Relaxed structures: Im-3m Nb(110) on P63/mmc Tb(10-11)

6 cells of Nb(110) on 2 of Tb(10-11), with [001] along [2-1-1-3]; the film is strained by +3.2% and −1.3% in the plane and −1.4% along its normal. The learned potential PET-MAD placed the film on the substrate, for up to three pairs of terminations. DFT then relaxed up to 6 Å on each side of the interface, with the rest of the substrate held and the rest of the film rigid, and the same atoms of each slab alone.

The interface (Nb30Tb20), relaxed in r2SCAN+rVV10:
50
Lattice="1.8181 6.4527 0 -7.2722 0 0 0 0 36" pbc="T T F"
Tb -3.635 1.066 6.509
Tb 0.001 1.066 6.509
Tb -3.639 4.541 6.946
Tb -0.003 4.541 6.946
Tb -5.455 2.568 9.116
Tb -1.818 2.568 9.116
Tb -5.456 6.04 9.597
Tb -1.819 6.04 9.597
Tb -3.636 4.096 11.928
Tb 0 4.096 11.928
Tb -5.454 1.126 12.386
Tb -1.818 1.126 12.386
Tb -5.47 5.669 14.691
Tb -1.826 5.676 14.693
Tb -3.636 2.664 15.069
Tb 0.005 2.657 15.065
Tb -1.89 0.744 17.536
Tb -5.39 0.671 17.571
Tb -5.33 4.214 17.811
Tb -1.728 4.178 17.793
Nb -0.227 0.723 20.29
Nb -3.901 5.086 20.332
Nb -1.204 6.068 20.292
Nb -4.794 1.809 20.372
Nb -2.163 2.833 20.405
Nb 0.559 3.916 20.417
Nb -5.287 0.182 22.598
Nb -2.534 1.244 22.587
Nb 0.171 2.318 22.612
Nb -4.401 3.407 22.603
Nb -1.645 4.481 22.598
Nb 1.089 5.56 22.603
Nb -0.28 0.717 24.911
Nb -4.825 1.792 24.911
Nb -2.098 2.867 24.911
Nb 0.629 3.943 24.911
Nb -3.916 5.018 24.911
Nb -1.189 6.094 24.911
Nb -5.282 0.177 27.23
Nb -2.554 1.252 27.23
Nb 0.173 2.328 27.23
Nb -4.372 3.403 27.23
Nb -1.645 4.479 27.23
Nb 1.082 5.554 27.23
Nb -0.283 0.711 29.428
Nb -4.828 1.786 29.428
Nb -2.101 2.862 29.428
Nb 0.626 3.937 29.428
Nb -3.919 5.013 29.428
Nb -1.192 6.088 29.428

The slab of P63/mmc Tb(10-11) alone (Tb20), relaxed in r2SCAN+rVV10:
20
Lattice="1.8181 6.4527 0 -7.2722 0 0 0 0 25.6" pbc="T T F"
Tb -3.635 1.066 7.156
Tb 0.001 1.066 7.156
Tb -3.639 4.541 7.593
Tb -0.003 4.541 7.593
Tb -5.455 2.568 9.763
Tb -1.818 2.568 9.763
Tb -5.456 6.04 10.244
Tb -1.819 6.04 10.244
Tb -3.636 4.096 12.575
Tb 0 4.096 12.575
Tb -5.454 1.126 13.033
Tb -1.818 1.126 13.033
Tb -5.463 5.656 15.306
Tb -1.827 5.656 15.306
Tb -3.634 2.685 15.777
Tb 0.002 2.685 15.777
Tb -5.46 0.685 17.934
Tb -1.824 0.685 17.934
Tb -5.461 4.229 18.375
Tb -1.825 4.229 18.375

The strained slab of Im-3m Nb(110) alone (Nb30), relaxed in r2SCAN+rVV10:
30
Lattice="1.8181 6.4527 0 -7.2722 0 0 0 0 22.4" pbc="T T F"
Nb -0.275 0.704 6.684
Nb -4.822 1.78 6.682
Nb -2.092 2.854 6.684
Nb 0.636 3.929 6.683
Nb -3.912 5.004 6.684
Nb -1.184 6.084 6.687
Nb -5.274 0.17 8.882
Nb -2.547 1.247 8.882
Nb 0.182 2.322 8.881
Nb -4.364 3.397 8.882
Nb -1.637 4.473 8.881
Nb 1.09 5.548 8.882
Nb -0.272 0.711 11.2
Nb -4.817 1.786 11.2
Nb -2.089 2.862 11.2
Nb 0.638 3.937 11.2
Nb -3.908 5.013 11.2
Nb -1.18 6.088 11.2
Nb -5.273 0.171 13.52
Nb -2.546 1.247 13.52
Nb 0.181 2.322 13.52
Nb -4.364 3.398 13.52
Nb -1.637 4.473 13.52
Nb 1.09 5.549 13.52
Nb -0.274 0.705 15.718
Nb -4.819 1.781 15.718
Nb -2.092 2.856 15.718
Nb 0.635 3.931 15.718
Nb -3.91 5.007 15.718
Nb -1.183 6.082 15.718
